Relaxed structures from a DFT study of these cases:
- an O vacancy near the interface of amorphous Al2O3 on amorphous InGaZnO4
- an O vacancy with added F near the interface of amorphous Al2O3 on amorphous InGaZnO4

They can include metastable forms and reference structures, such as a clean host or a free molecule. Learned potentials proposed many of the starting structures, and made any amorphous part.

A periodic cell (Al52FGa20In20O157Zn20, charge +1), relaxed in r2SCAN:
270
Lattice="11 0 0 0 11 0 0 0 25.6374" pbc="T T T"
O 7.563 9.486 0.223
O 0.275 9.915 0.227
Ga 8.294 3.75 0.305
In 2.565 3.957 0.491
Zn 6.928 0.26 0.663
Zn 3.538 0.548 0.674
O 5.7 7.19 0.662
Ga 5.686 5.304 1.077
O 8.961 5.327 1.09
In 3.573 7.518 1.073
O 1.386 7.718 1.131
In 9.403 9.092 1.051
O 5.825 3.229 1.167
In 10.939 6.142 1.161
O 3.831 5.391 1.319
O 3.077 2.208 1.642
O 9.076 2.663 1.607
Zn 10.982 2.897 1.628
O 3.336 9.819 1.593
O 0.401 0.971 1.732
Zn 1.457 9.644 1.831
O 0.92 4.479 2.182
O 5.823 0.287 2.349
O 9.638 7.543 2.539
O 8.794 10.595 2.473
Ga 5.787 2.12 2.566
O 6.392 5.561 2.866
Zn 8.443 5.813 2.945
Ga 10.367 0.309 3.083
O 4.294 7.709 3.091
Ga 2.843 2.03 3.437
Zn 8.845 2.885 3.503
O 0.401 9.734 3.497
In 4.269 9.89 3.483
O 1.049 6.725 3.724
O 7.148 2.099 3.822
O 4.595 2.691 3.893
Zn 4.988 4.7 3.969
Ga 1.34 4.883 3.971
Ga 10.727 7.989 3.974
In 7.373 10.922 4.124
O 2.909 0.372 4.177
O 9.348 4.556 4.261
Zn 2.868 7.136 4.271
In 6.026 7.332 4.294
O 1.638 3.02 4.36
O 10.1 1.471 4.489
O 6.013 9.401 4.482
O 3.21 5.204 4.569
O 7.921 6.911 5.008
Zn 1.593 10.197 5.037
O 2.957 8.848 5.138
Ga 5.745 2.431 5.488
O 6.174 4.247 5.537
O 8.747 10.062 5.492
Zn 0.125 2.955 5.64
O 10.652 8.14 5.779
O 0.856 4.909 5.912
O 6.636 0.917 5.958
In 8.265 5.007 5.957
O 5.074 6.842 6.148
In 2.81 4.055 6.373
In 9.759 0.543 6.48
O 4.173 2.34 6.588
In 8.658 8.24 6.592
Zn 0.297 6.548 6.725
O 0.816 10.758 6.735
In 3.882 8.314 6.933
O 9.748 2.624 7.041
Zn 2.768 0.939 7.073
O 1.522 2.512 7.149
O 4.167 10.426 7.315
Zn 5.648 5.4 7.383
O 9.405 6.316 7.385
O 1.746 7.702 7.62
In 6.378 10.832 7.673
O 7.435 4.438 7.804
O 7.051 8.826 7.833
Ga 0.809 9.306 7.898
O 3.999 4.514 8.045
O 8.454 0.424 8.173
In 8.096 2.563 8.513
Ga 4.431 2.718 8.537
O 6.089 1.872 8.651
In 0.261 3.027 8.742
O 10.128 9.074 8.664
Zn 8.544 5.542 9.012
O 4.202 8.35 9.044
O 3.331 1.199 9.146
Ga 3.887 10.256 9.212
O 5.953 6.108 9.301
O 1.969 9.796 9.342
O 10.946 1.16 9.624
O 9.477 3.836 9.627
Zn 2.297 7.676 9.586
In 6.299 8.15 9.672
O 5.688 10.401 9.867
O 1.682 3.829 10.021
In 9.361 10.947 10.032
Zn 1.645 0.524 10.141
Ga 10.008 7.92 10.159
O 8.352 7.058 10.254
O 4.581 3.402 10.383
Ga 4.733 5.266 10.367
O 0.55 6.998 10.411
Zn 6.136 1.293 10.561
O 8.086 1.559 10.61
O 3.228 6.41 10.748
Ga 2.925 2.954 11.157
O 9.781 9.377 11.352
In 1.358 5.375 11.492
In 9.273 2.973 11.648
O 2.192 1.388 11.748
Zn 7.54 6.219 11.948
O 3.384 9.317 11.852
Ga 4.219 7.468 12.026
O 5.899 8.426 11.951
O 5.417 5.887 12.069
O 5.218 1.194 12.242
O 10.805 4.237 12.294
Zn 5.047 10.281 12.318
O 7.992 4.441 12.404
O 2.853 4.213 12.483
O 10.156 1.28 12.737
Ga 0.978 1.264 13.105
Ga 9.801 8.851 13.128
O 8.322 7.662 13.217
Ga 2.272 9.083 13.332
Zn 4.33 4.827 13.479
O 3.205 7.332 13.544
O 0.536 8.129 13.464
Ga 5.936 2.056 13.637
Ga 6.714 8.358 13.75
O 7.751 2.164 13.902
O 1.455 10.701 13.924
Al 0.015 4.066 14.014
O 6.327 10.122 14.008
O 5.839 3.792 14.111
Al 7.731 4.04 14.11
O 0.93 2.604 14.338
O 1.09 5.423 14.291
O 9.522 9.93 14.569
In 9.315 1.052 14.765
O 9.455 3.905 14.856
Al 0.677 7.026 14.858
O 7.421 5.557 15.079
O 3.137 9.255 15.087
O 5.709 7.598 15.206
F 5.291 1.201 15.253
O 4.069 5.7 15.317
Al 3.677 7.537 15.352
Al 6.269 10.804 15.614
O 10.157 7.223 15.692
Al 1.953 10.425 15.676
O 2.913 3.457 15.811
Al 2.192 5.098 15.82
Al 5.785 5.752 15.836
O 1.996 6.929 16.038
Al 1.316 2.501 16.117
Al 9.802 8.999 16.092
O 7.829 0.288 16.225
Al 8.552 6.504 16.151
O 2.204 1.002 16.306
O 8.138 8.322 16.3
O 10.467 1.867 16.406
O 0.471 9.633 16.366
O 0.591 4.236 16.515
Al 9.77 3.563 16.704
O 5.517 9.758 16.779
O 5.6 4.33 16.993
Al 6.503 8.252 16.969
O 7.966 2.809 17.196
Al 3.982 3.662 17.172
O 8.894 5.117 17.236
O 6.766 6.471 17.345
O 4.072 7.661 17.295
Al 7.24 4.327 17.669
O 2.72 10.155 17.666
Al 7.834 1.155 17.772
O 2.745 5.046 17.762
Al 4.19 9.318 17.862
O 4.17 2.189 18.066
O 1.474 2.503 18.105
Al 0.975 9.558 18.089
Al 2.593 1.042 18.157
Al 2.735 6.828 18.188
Al 1.077 4.269 18.457
O 10.169 9.072 18.528
O 6.391 0.558 18.621
O 10.21 3.443 18.561
O 1.395 7.926 18.558
O 9.272 0.788 18.744
O 6.763 8.541 18.732
Al 10.835 1.764 18.751
O 0.128 5.732 18.813
O 0.835 0.168 18.854
Al 9.449 5.03 19.218
Al 7.224 6.821 19.173
O 8.96 6.829 19.323
Al 10.713 7.413 19.253
O 7.457 4.754 19.363
Al 5.073 1.548 19.499
O 4.538 9.341 19.631
Al 9.452 10.271 19.65
O 3.448 6.711 19.847
Al 6.351 9.994 19.816
O 3.329 0.829 19.861
O 1.85 4.228 20.24
O 5.942 6.403 20.335
O 0.417 1.876 20.501
O 5.982 2.815 20.463
O 7.967 10.205 20.521
Al 0.951 0.157 20.746
Al 4.814 7.752 20.709
Al 6.142 4.637 20.797
O 2.053 9.728 20.848
O 5.547 0.37 20.889
O 9.77 4.718 20.947
Al 2.92 5.46 20.967
O 0.096 7.457 20.982
Al 3.74 10.444 20.96
O 10.419 10.331 21.084
Al 1.298 3.025 21.431
O 6.175 8.788 21.45
O 4.349 4.578 21.595
Al 6.584 1.667 21.828
Al 0.053 5.777 21.816
Al 1.648 8.145 21.76
O 3.603 8.213 21.986
O 1.83 6.26 22.107
Al 7.566 9.618 22.145
O 8.252 2.345 22.248
O 7.179 4.868 22.302
Al 8.858 4.197 22.388
O 2.683 2.445 22.458
O 0.992 0.411 22.553
O 0.46 3.989 22.623
O 3.849 10.918 22.761
Al 4.118 3.387 22.899
Al 10.585 10.214 22.881
O 6.966 0.106 23.015
O 9.034 9.071 22.997
O 5.593 2.421 23.122
O 9.788 5.938 23.099
Al 2.456 0.858 23.301
O 0.737 8.811 23.267
O 5.013 6.419 23.61
Al 4.137 7.891 23.621
Al 6.572 5.758 23.718
Al 5.331 10.82 23.747
Al 9.271 7.458 23.771
Al 8.698 1.726 23.869
O 9.983 0.527 24.187
O 9.312 3.544 24.193
O 7.572 7.162 24.201
O 5.352 9.111 24.241
Al 0.099 3.945 24.316
O 4.033 3.482 24.671
O 2.823 8.046 24.757
O 2.143 0.553 24.966
Al 5.696 2.657 25.011
Al 1.038 8.385 25.009
O 6.687 4.604 25.099
O 5.185 0.816 25.225
O 7.492 1.962 25.176
O 0.989 5.159 25.209
O 10.252 7.665 25.241
Al 6.552 8.224 25.204
O 0.572 2.585 25.336
Al 0.433 0.75 25.493

A periodic cell (Al52FGa20In20O157Zn20, net moment 1 μB), relaxed in r2SCAN:
270
Lattice="11 0 0 0 11 0 0 0 25.6374" pbc="T T T"
O 7.588 9.493 0.202
O 0.292 9.923 0.228
Ga 8.301 3.769 0.316
In 2.574 3.952 0.497
O 5.704 7.187 0.636
Zn 6.98 0.267 0.697
Zn 3.568 0.541 0.688
In 9.42 9.095 1.05
Ga 5.693 5.302 1.077
O 8.968 5.346 1.089
In 3.578 7.519 1.08
O 1.394 7.727 1.128
O 5.851 3.234 1.163
In 10.954 6.151 1.185
O 3.84 5.392 1.302
O 3.087 2.204 1.636
O 9.088 2.672 1.596
Zn 10.99 2.895 1.646
O 3.344 9.809 1.585
O 0.41 0.972 1.737
Zn 1.466 9.646 1.849
O 0.94 4.471 2.171
O 5.814 0.291 2.332
O 8.783 10.624 2.428
O 9.636 7.555 2.532
Ga 5.785 2.123 2.565
O 6.387 5.553 2.858
Zn 8.44 5.826 2.957
Ga 10.358 0.308 3.08
O 4.285 7.695 3.088
Ga 2.829 2.026 3.434
Zn 8.845 2.885 3.502
O 0.383 9.731 3.492
In 4.261 9.877 3.491
O 1.027 6.715 3.691
O 7.153 2.095 3.803
O 4.581 2.688 3.879
Zn 4.973 4.702 3.973
Ga 1.318 4.872 3.972
Ga 10.716 7.985 3.983
O 2.89 0.357 4.146
In 7.366 10.922 4.109
O 9.357 4.557 4.246
Zn 2.849 7.122 4.262
In 6.022 7.319 4.297
O 1.612 3.004 4.352
O 10.087 1.472 4.475
O 6.019 9.385 4.452
O 3.187 5.194 4.563
O 7.926 6.89 4.988
Zn 1.584 10.193 5.037
O 2.938 8.832 5.127
Ga 5.694 2.424 5.491
O 6.155 4.23 5.525
O 8.747 10.052 5.46
Zn 0.101 2.955 5.651
O 10.649 8.13 5.788
O 6.557 0.885 5.908
O 0.829 4.908 5.894
In 8.267 4.98 5.955
O 5.053 6.82 6.133
In 2.771 4.061 6.387
In 9.746 0.542 6.468
O 4.111 2.332 6.57
In 8.642 8.233 6.585
Zn 0.261 6.523 6.749
O 0.808 10.749 6.736
In 3.843 8.271 6.936
O 9.7 2.631 7.021
Zn 2.705 0.926 7.076
O 1.471 2.527 7.168
O 4.13 10.387 7.311
Zn 5.633 5.379 7.366
O 9.376 6.3 7.392
O 1.72 7.66 7.622
In 6.317 10.809 7.629
O 7.402 4.426 7.79
O 7.014 8.818 7.807
Ga 0.776 9.27 7.878
O 3.979 4.505 8.05
O 8.395 0.414 8.129
In 8.059 2.549 8.489
Ga 4.372 2.698 8.527
O 6.038 1.851 8.592
O 10.087 9.038 8.642
In 0.22 3.052 8.778
Zn 8.501 5.518 9.019
O 4.164 8.307 9.049
O 3.279 1.172 9.104
Ga 3.821 10.208 9.204
O 5.924 6.084 9.282
O 1.914 9.765 9.334
O 10.864 1.171 9.642
O 9.409 3.811 9.638
Zn 2.238 7.596 9.591
In 6.284 8.121 9.643
O 5.605 10.376 9.9
O 1.68 3.874 10.007
In 9.297 10.893 9.973
Zn 1.581 0.52 10.083
Ga 9.973 7.884 10.152
Ga 4.681 5.243 10.323
O 8.306 7.035 10.266
O 4.547 3.371 10.379
O 0.488 6.922 10.408
Zn 6.066 1.277 10.479
O 8.009 1.501 10.605
O 3.193 6.366 10.762
Ga 2.87 2.967 11.164
O 9.738 9.354 11.323
In 9.226 2.847 11.645
In 1.232 5.315 11.593
O 2.17 1.362 11.688
O 3.353 9.292 11.791
O 5.421 5.867 12.038
Zn 7.521 6.216 11.973
Ga 4.204 7.449 11.982
O 5.877 8.433 11.992
O 5.149 1.169 12.185
Zn 5.022 10.258 12.159
O 10.94 3.712 12.254
O 8.042 4.434 12.421
O 2.844 4.179 12.529
O 10.112 1.093 12.784
Ga 0.943 1.256 13.031
Ga 9.786 8.91 13.11
O 8.295 7.709 13.254
Ga 2.293 9.116 13.307
Ga 6.018 2.038 13.44
Zn 4.344 4.846 13.441
O 0.55 8.273 13.422
O 3.247 7.337 13.524
O 0.664 5.587 13.675
Ga 6.681 8.438 13.757
O 7.766 2.123 13.883
O 1.534 10.746 13.913
Al 0.063 3.985 14.029
O 5.814 3.708 14.087
Al 7.755 4.006 14.106
O 6.278 10.218 14.052
O 0.989 2.509 14.34
Al 0.678 6.985 14.643
O 9.492 9.914 14.611
In 9.376 1.041 14.797
O 9.452 3.805 14.847
O 7.444 5.54 15.05
O 3.143 9.243 15.098
O 5.752 7.614 15.241
O 4.137 5.693 15.345
Al 3.654 7.516 15.324
F 5.318 1.393 15.479
O 10.227 7.225 15.601
Al 1.968 10.438 15.645
Al 6.286 10.847 15.67
O 3.071 3.414 15.817
O 1.986 6.798 15.772
Al 5.826 5.737 15.856
Al 8.662 6.48 16.013
Al 1.406 2.514 16.087
O 0.677 4.262 16.129
Al 2.433 5.067 16.081
Al 9.859 8.958 16.074
O 7.855 0.33 16.243
O 2.283 1.004 16.302
O 8.206 8.231 16.363
O 0.491 9.668 16.376
O 10.552 1.872 16.482
Al 4.566 2.88 16.49
Al 9.848 3.587 16.671
O 5.758 4.13 16.803
O 5.557 9.75 16.802
Al 6.54 8.209 16.956
O 8.078 2.819 17.239
O 8.946 5.156 17.183
O 3.988 7.664 17.297
O 6.66 6.392 17.389
Al 7.312 4.347 17.631
O 2.753 10.167 17.697
Al 7.917 1.17 17.801
O 4.321 1.945 17.923
O 2.556 5.208 17.855
Al 4.21 9.309 17.859
O 1.561 2.581 18.064
Al 1.007 9.588 18.09
Al 2.644 1.048 18.152
Al 2.756 6.877 18.338
O 10.328 3.515 18.504
O 6.496 0.537 18.644
Al 1.171 4.312 18.631
O 1.397 7.952 18.564
O 10.204 9.099 18.557
Al 10.903 1.796 18.658
O 6.775 8.508 18.724
O 0.892 0.215 18.831
O 9.341 0.819 18.769
O 0.135 5.754 18.872
Al 9.481 5.052 19.229
Al 7.23 6.794 19.17
O 7.498 4.749 19.34
O 8.967 6.84 19.346
Al 10.718 7.441 19.278
Al 5.138 1.513 19.483
O 4.571 9.345 19.635
Al 9.491 10.3 19.665
Al 6.396 9.968 19.809
O 3.367 0.889 19.877
O 3.478 6.744 19.951
O 1.885 4.255 20.341
O 6.013 2.803 20.448
O 5.965 6.389 20.351
O 0.463 1.925 20.452
O 8.007 10.188 20.522
Al 0.985 0.207 20.729
Al 6.168 4.624 20.795
Al 4.861 7.763 20.757
O 2.078 9.768 20.841
O 5.583 0.353 20.881
O 9.801 4.708 20.951
O 0.132 7.478 21.002
Al 3.771 10.471 20.957
Al 2.965 5.478 21.062
O 10.46 10.373 21.089
Al 1.311 3.013 21.483
O 6.223 8.779 21.454
O 4.392 4.567 21.621
Al 6.616 1.659 21.83
Al 0.081 5.79 21.831
Al 1.68 8.185 21.78
O 3.63 8.272 22.006
O 1.852 6.292 22.164
Al 7.603 9.622 22.151
O 8.281 2.345 22.251
O 7.204 4.863 22.299
Al 8.887 4.206 22.397
O 1.017 0.478 22.537
O 2.709 2.461 22.488
O 0.468 3.997 22.649
O 3.881 10.944 22.76
Al 4.155 3.377 22.917
Al 10.621 10.251 22.884
O 6.989 0.105 23.008
O 9.075 9.085 22.994
O 5.624 2.411 23.122
O 9.794 5.952 23.087
Al 2.485 0.867 23.314
O 0.781 8.867 23.273
O 5.034 6.441 23.556
Al 4.154 7.911 23.636
Al 6.587 5.767 23.707
Al 9.286 7.47 23.771
Al 5.358 10.834 23.756
Al 8.726 1.743 23.879
O 10.013 0.543 24.183
O 9.328 3.556 24.198
O 7.584 7.176 24.186
O 5.369 9.124 24.245
Al 0.112 3.951 24.342
O 4.064 3.484 24.679
O 2.836 8.045 24.759
O 2.164 0.548 24.971
Al 5.722 2.652 25.02
Al 1.054 8.399 25.016
O 6.7 4.614 25.087
O 5.206 0.823 25.228
O 7.514 1.963 25.175
O 0.999 5.171 25.218
O 10.277 7.672 25.227
Al 6.569 8.232 25.204
O 0.596 2.587 25.343
Al 0.459 0.754 25.51

A periodic cell (Al52FGa20In20O157Zn20, charge +1), relaxed in r2SCAN:
270
Lattice="11 0 0 0 11 0 0 0 25.6374" pbc="T T T"
O 7.582 9.477 0.217
O 0.284 9.908 0.239
Ga 8.31 3.752 0.313
In 2.582 3.941 0.5
Zn 6.961 0.248 0.697
Zn 3.558 0.533 0.677
O 5.708 7.186 0.662
Ga 5.698 5.296 1.074
O 8.973 5.33 1.095
In 3.58 7.508 1.084
O 1.396 7.713 1.138
In 9.415 9.084 1.051
O 5.85 3.221 1.177
In 10.954 6.136 1.167
O 3.845 5.378 1.328
O 9.092 2.663 1.611
Zn 10.998 2.888 1.643
O 3.337 9.816 1.609
O 0.406 0.961 1.742
O 3.087 2.191 1.651
Zn 1.46 9.638 1.848
O 0.935 4.473 2.185
O 5.822 0.285 2.363
O 9.638 7.543 2.537
O 8.777 10.604 2.455
Ga 5.781 2.117 2.579
O 6.386 5.554 2.865
Zn 8.44 5.817 2.946
Ga 10.352 0.303 3.082
O 4.273 7.696 3.101
Ga 2.828 2.019 3.446
Zn 8.843 2.88 3.505
O 0.387 9.73 3.502
In 4.247 9.88 3.508
O 1.033 6.712 3.735
O 7.144 2.102 3.835
O 4.58 2.685 3.9
Zn 4.959 4.698 3.952
Ga 1.324 4.868 3.985
Ga 10.719 7.984 3.978
In 7.349 10.925 4.125
O 2.895 0.368 4.202
O 9.35 4.555 4.253
Zn 2.854 7.119 4.29
In 6.011 7.322 4.287
O 1.609 3.003 4.358
O 10.086 1.465 4.486
O 6.001 9.39 4.481
O 3.189 5.186 4.59
O 7.906 6.896 4.992
O 2.927 8.836 5.146
Zn 1.569 10.194 5.055
Ga 5.714 2.442 5.502
O 6.146 4.258 5.524
O 8.731 10.061 5.47
Zn 0.122 2.936 5.659
O 10.624 8.137 5.782
O 0.841 4.902 5.927
In 8.262 4.989 5.946
O 6.584 0.915 5.962
O 5.031 6.838 6.126
In 2.788 4.069 6.419
In 9.727 0.546 6.471
O 4.152 2.369 6.619
In 8.622 8.237 6.569
Zn 0.257 6.538 6.727
O 0.775 10.752 6.745
In 3.856 8.303 6.945
O 9.726 2.625 7.039
Zn 2.753 0.938 7.079
O 1.503 2.514 7.173
Zn 5.643 5.385 7.329
O 4.125 10.405 7.32
O 9.369 6.311 7.375
O 1.699 7.689 7.622
In 6.326 10.836 7.681
O 7.415 4.408 7.773
O 7.018 8.828 7.799
Ga 0.768 9.3 7.908
O 3.997 4.529 8.101
O 8.415 0.423 8.151
In 8.059 2.548 8.522
Ga 4.39 2.699 8.589
O 6.052 1.878 8.704
O 10.089 9.075 8.689
In 0.216 3.058 8.757
Zn 8.503 5.524 8.992
O 3.29 1.168 9.116
O 4.162 8.329 9.062
O 5.932 6.115 9.22
Ga 3.843 10.227 9.234
O 1.92 9.776 9.355
O 9.413 3.825 9.633
Zn 2.196 7.602 9.566
In 6.285 8.146 9.64
O 10.882 1.196 9.67
O 5.667 10.393 9.823
O 1.606 3.965 9.989
In 9.326 10.908 9.997
Zn 1.603 0.533 10.1
Ga 4.623 5.279 10.19
O 8.293 7.05 10.225
Ga 9.94 7.926 10.198
O 4.466 3.415 10.419
O 0.457 6.978 10.444
Zn 6.092 1.228 10.605
O 8.041 1.494 10.617
O 3.161 6.39 10.71
Ga 2.766 3.052 11.154
O 9.689 9.38 11.371
In 9.28 2.831 11.632
In 1.127 5.387 11.648
O 2.157 1.418 11.684
O 3.389 9.364 11.847
O 5.406 5.905 11.931
Zn 7.523 6.152 11.88
Ga 4.179 7.515 11.881
O 5.869 8.452 11.908
O 5.237 1.182 12.337
O 10.967 3.711 12.294
O 8.101 4.42 12.377
Zn 5.034 10.278 12.496
O 2.695 4.225 12.551
O 10.109 1.098 12.801
Ga 0.951 1.257 13.043
O 8.326 7.62 13.182
Ga 9.727 8.925 13.177
Zn 4.228 4.969 13.262
Ga 2.239 9.071 13.301
O 3.207 7.282 13.416
O 0.479 8.288 13.522
Ga 5.915 2.131 13.691
O 0.487 5.663 13.74
Ga 6.666 8.217 13.654
O 1.573 10.745 13.884
O 7.7 2.186 13.953
Al 0.103 3.99 14.085
O 5.821 3.974 14.059
Al 7.879 4.022 14.068
O 6.446 10.001 14.066
O 0.998 2.485 14.365
O 9.426 9.938 14.679
In 9.387 1.135 14.817
Al 0.521 7.02 14.794
O 9.495 3.69 14.852
O 7.544 5.52 15.029
O 3.149 9.181 15.049
O 5.67 7.39 15.101
Al 3.635 7.441 15.212
O 4.016 5.623 15.255
F 5.173 1.631 15.372
Al 5.773 5.364 15.407
Al 2.026 10.436 15.61
Al 6.988 10.074 15.728
O 1.955 6.818 15.782
O 10.074 7.325 15.808
O 3.035 3.401 15.874
Al 1.415 2.497 16.113
O 0.669 4.267 16.102
Al 2.406 5.058 16.078
Al 8.487 6.54 16.192
O 7.894 8.463 16.235
Al 9.823 9.077 16.249
O 8.039 0.296 16.327
O 2.299 0.989 16.314
O 0.537 9.687 16.325
O 10.584 1.87 16.535
Al 4.523 2.84 16.529
Al 9.856 3.577 16.698
O 5.6 9.66 16.732
O 5.729 4.125 16.756
Al 6.202 7.95 16.986
O 8.993 5.123 17.197
O 8.051 2.827 17.253
O 4.143 7.647 17.316
O 6.884 6.331 17.352
Al 7.289 4.385 17.601
O 2.787 10.15 17.672
Al 7.893 1.187 17.837
O 2.56 5.221 17.849
Al 4.273 9.363 17.837
O 4.322 1.933 17.973
Al 1.055 9.594 18.024
O 1.578 2.572 18.08
Al 2.658 1.042 18.164
Al 2.802 6.886 18.319
O 10.144 9.109 18.37
O 10.353 3.504 18.52
O 1.412 7.96 18.522
Al 10.906 1.784 18.65
O 6.487 0.488 18.656
Al 1.198 4.3 18.65
O 6.668 8.405 18.726
O 0.893 0.183 18.814
O 9.33 0.843 18.808
O 0.16 5.74 18.869
Al 9.494 5.037 19.196
Al 7.259 6.76 19.202
Al 10.745 7.424 19.224
O 7.499 4.747 19.337
O 8.997 6.852 19.299
Al 5.144 1.484 19.508
O 4.561 9.354 19.634
Al 9.498 10.287 19.615
Al 6.392 9.924 19.795
O 3.355 0.867 19.902
O 3.485 6.734 19.942
O 1.902 4.235 20.35
O 0.48 1.895 20.445
O 5.971 6.359 20.37
O 6.023 2.783 20.46
O 8.021 10.096 20.476
Al 0.999 0.179 20.712
Al 4.871 7.748 20.741
Al 6.179 4.6 20.805
O 2.09 9.742 20.845
O 5.596 0.333 20.9
O 9.79 4.724 20.932
O 0.142 7.486 20.956
O 10.476 10.319 21.04
Al 3.776 10.451 20.968
Al 2.973 5.468 21.063
Al 1.31 2.991 21.481
O 6.217 8.762 21.46
O 4.394 4.552 21.638
Al 6.625 1.646 21.838
Al 0.07 5.795 21.797
Al 1.685 8.168 21.768
O 3.637 8.237 22.005
O 1.838 6.278 22.148
Al 7.61 9.601 22.131
O 8.292 2.332 22.256
O 7.215 4.841 22.311
Al 8.906 4.192 22.391
O 1.008 0.444 22.524
O 2.698 2.445 22.508
O 0.433 3.965 22.633
O 3.88 10.924 22.77
Al 4.153 3.355 22.926
Al 10.621 10.223 22.855
O 7.009 0.087 23.007
O 9.079 9.07 22.983
O 5.624 2.385 23.134
O 9.806 5.949 23.078
Al 2.474 0.839 23.31
O 0.777 8.839 23.269
O 5.039 6.426 23.604
Al 4.159 7.898 23.639
Al 6.595 5.749 23.713
Al 9.291 7.459 23.769
Al 5.368 10.822 23.75
Al 8.728 1.723 23.881
O 10.017 0.524 24.181
O 9.329 3.546 24.212
O 7.593 7.159 24.196
O 5.373 9.114 24.249
Al 0.117 3.932 24.334
O 4.07 3.467 24.692
O 2.84 8.041 24.769
O 2.153 0.525 24.97
Al 5.726 2.636 25.029
Al 1.055 8.388 25.014
O 6.704 4.602 25.103
O 5.213 0.801 25.24
O 7.518 1.949 25.185
O 1.009 5.148 25.216
O 10.277 7.659 25.234
Al 6.568 8.215 25.205
O 0.598 2.573 25.349
Al 0.448 0.738 25.505
